Relaxed structures from a DFT study of the reaction O-H* + SiMe3(OMe) → O-SiMe3* + MeOH (first ligand exchange) on α-cristobalite SiO2(101) with 4.9 single silanols per nm²

They can include metastable forms and reference structures, such as a clean host or a free molecule. Learned potentials proposed many of the starting structures, and made any amorphous part.

A slab (C3H24O64Si33), relaxed in r2SCAN+rVV10 with the first 40 atoms held:
124
Lattice="12.8567 0 0 -2.0524 12.6918 0 0 0 25" pbc="T T F"
H 7.08 2.814 6
H 3.353 5.987 6
H -0.375 9.16 6
H 8.755 12.333 6
H 1.73 0.184 6.474
H 10.859 3.357 6.474
H 7.132 6.53 6.474
H 3.405 9.703 6.474
O 5.86 1.102 7.332
O 2.133 4.275 7.332
O 11.262 7.448 7.332
O 7.535 10.621 7.332
Si 6.589 2.542 7.355
Si 2.862 5.715 7.355
Si -0.866 8.888 7.355
Si 8.264 12.061 7.355
Si 2.254 0.294 7.843
O 9.266 0.518 7.774
Si 11.383 3.467 7.843
O 5.539 3.691 7.774
Si 7.656 6.64 7.843
O 1.812 6.864 7.774
Si 3.929 9.813 7.843
O 10.942 10.037 7.774
O 0 2.816 7.898
O 9.129 5.989 7.898
O 5.402 9.162 7.898
O 1.675 12.335 7.898
Si 5.232 0.017 8.345
O 2.383 1.84 8.29
Si 1.505 3.19 8.345
O 11.512 5.013 8.29
Si 10.634 6.363 8.345
O 7.785 8.186 8.29
Si 6.907 9.536 8.345
O 4.058 11.358 8.29
O 7.806 2.577 8.414
O 4.078 5.75 8.414
O 0.351 8.923 8.414
O 9.48 12.096 8.414
Si 10.774 11.237 8.848
Si 9.108 1.719 8.853
O 10.408 2.677 8.863
Si 5.379 4.894 8.853
O 6.681 5.848 8.863
Si 1.65 8.065 8.853
O 2.952 9.02 8.864
O -0.775 12.188 8.866
O 5.255 0.63 9.84
O 1.525 3.821 9.83
O 10.667 7.01 9.82
O 6.929 10.181 9.821
O 10.525 10.654 10.332
O 8.936 1.15 10.354
O 5.194 4.334 10.358
O 1.458 7.489 10.35
O 9.222 5.327 11.216
O 5.473 8.519 11.232
Si 4.608 0.399 11.3
O 0.108 2.135 11.261
Si 0.871 3.563 11.278
Si 9.995 6.749 11.257
Si 6.264 9.934 11.265
O 1.734 11.696 11.29
O 3.617 1.633 11.631
O -0.155 4.763 11.625
O 8.963 7.941 11.595
O 5.252 11.14 11.613
Si 9.414 1.359 11.889
Si 5.683 4.549 11.888
Si 1.935 7.698 11.884
Si 11.048 10.824 11.851
O -0.342 10.17 11.989
O 10.884 0.741 12.14
O 7.153 3.933 12.125
O 3.409 7.09 12.123
O 9.535 2.926 12.266
O 5.797 6.115 12.273
O 2.041 9.259 12.278
O -1.661 12.382 12.253
O 5.767 0.4 12.429
Si 12.438 1.081 12.385
O 2.033 3.594 12.403
Si 8.701 4.301 12.365
O 11.153 6.766 12.387
Si 4.95 7.485 12.37
O 7.43 9.936 12.386
Si 1.168 10.619 12.36
Si 8.738 9.061 12.746
O 8.352 0.597 12.832
Si 3.374 2.765 12.762
O 4.635 3.772 12.845
Si -0.383 5.907 12.75
O 0.89 6.9 12.832
O 10.021 10.044 12.831
Si 5.059 12.253 12.781
O 8.921 5.006 13.821
O 5.138 8.189 13.831
O 1.267 11.275 13.821
O -0.177 1.729 13.86
H 0.736 1.708 14.177
O 3.035 2.082 14.202
H 9.817 4.943 14.179
O -0.736 5.222 14.186
H 6.04 8.191 14.182
O 8.397 8.333 14.162
H 4.833 10.581 14.237
O 4.907 11.541 14.227
H 8.717 7.432 14.282
H -0.285 4.404 14.416
H 3.631 1.397 14.522
H 1.312 8.4 15.118
H -1.265 10.051 15.17
H 2.885 9.147 15.389
Si 1.069 10.845 15.417
H -1.226 11.772 15.547
C 1.835 9.172 15.689
C -0.757 10.81 15.77
H 2.94 12.337 16.019
H 3.433 0.412 16.414
C 1.934 12.161 16.41
H 1.783 8.891 16.744
H -0.952 10.583 16.821
H 2.037 11.857 17.454

A slab (C3H24O64Si33), relaxed in r2SCAN+rVV10 with the first 40 atoms held:
124
Lattice="12.8567 0 0 -2.0524 12.6918 0 0 0 25" pbc="T T F"
H 7.08 2.814 6
H 3.353 5.987 6
H -0.375 9.16 6
H 8.755 12.333 6
H 1.73 0.184 6.474
H 10.859 3.357 6.474
H 7.132 6.53 6.474
H 3.405 9.703 6.474
O 5.86 1.102 7.332
O 2.133 4.275 7.332
O 11.262 7.448 7.332
O 7.535 10.621 7.332
Si 6.589 2.542 7.355
Si 2.862 5.715 7.355
Si -0.866 8.888 7.355
Si 8.264 12.061 7.355
Si 2.254 0.294 7.843
O 9.266 0.518 7.774
Si 11.383 3.467 7.843
O 5.539 3.691 7.774
Si 7.656 6.64 7.843
O 1.812 6.864 7.774
Si 3.929 9.813 7.843
O 10.942 10.037 7.774
O 0 2.816 7.898
O 9.129 5.989 7.898
O 5.402 9.162 7.898
O 1.675 12.335 7.898
Si 5.232 0.017 8.345
O 2.383 1.84 8.29
Si 1.505 3.19 8.345
O 11.512 5.013 8.29
Si 10.634 6.363 8.345
O 7.785 8.186 8.29
Si 6.907 9.536 8.345
O 4.058 11.358 8.29
O 7.806 2.577 8.414
O 4.078 5.75 8.414
O 0.351 8.923 8.414
O 9.48 12.096 8.414
Si 10.774 11.238 8.848
Si 9.108 1.72 8.853
O 10.408 2.677 8.863
Si 5.379 4.894 8.854
O 6.681 5.848 8.863
Si 1.649 8.066 8.854
O 2.953 9.02 8.865
O -0.773 12.187 8.867
O 5.253 0.615 9.845
O 1.531 3.829 9.825
O 10.671 7.012 9.818
O 6.925 10.178 9.824
O 10.519 10.663 10.333
O 8.94 1.151 10.354
O 5.196 4.33 10.359
O 1.45 7.5 10.355
O 0.14 2.114 11.243
O 9.219 5.331 11.209
O 5.478 8.518 11.245
Si 4.623 0.386 11.312
Si 0.88 3.555 11.27
Si 10 6.748 11.255
Si 6.268 9.933 11.273
O 1.763 11.675 11.336
O 3.619 1.614 11.63
O -0.168 4.733 11.619
O 8.973 7.943 11.597
O 5.259 11.141 11.626
Si 9.428 1.367 11.885
Si 5.683 4.542 11.891
Si 1.929 7.68 11.891
Si 11.05 10.824 11.85
O -0.341 10.167 11.968
O 10.899 0.751 12.132
O 7.156 3.931 12.128
O 3.408 7.079 12.106
O 9.546 2.934 12.26
O 5.793 6.107 12.277
O 2.022 9.232 12.33
O -1.653 12.377 12.273
O 5.786 0.407 12.433
Si 12.454 1.084 12.379
O 2.046 3.599 12.39
Si 8.704 4.306 12.362
O 11.161 6.756 12.382
Si 4.945 7.477 12.374
O 7.439 9.934 12.388
Si 1.16 10.601 12.389
Si -0.389 5.876 12.746
O 8.373 0.604 12.833
Si 3.375 2.752 12.755
O 4.638 3.756 12.843
O 0.897 6.852 12.828
Si 8.745 9.058 12.751
O 10.026 10.046 12.836
Si 5.08 12.262 12.791
O -0.163 1.76 13.844
O 8.928 5.015 13.815
O 5.105 8.171 13.841
O 1.216 11.246 13.863
H 0.75 1.743 14.165
O 3.021 2.054 14.185
H 9.83 4.966 14.163
O -0.752 5.182 14.175
H 6.003 8.206 14.198
O 8.413 8.33 14.167
O 4.959 11.573 14.247
H 8.715 7.421 14.277
H 4.729 10.639 14.284
H 3.498 1.248 14.405
H -0.364 4.321 14.362
H 0.253 8.384 14.794
H -1.177 9.424 14.77
C -0.245 9.214 15.301
Si 0.859 10.708 15.405
H 2.97 9.469 15.704
H -0.912 12.402 15.697
C 2.466 10.281 16.236
H -0.507 8.872 16.306
H 3.144 11.137 16.264
C -0.02 12.109 16.258
H 2.661 0.302 16.385
H 2.301 9.946 17.263
H -0.348 11.804 17.254
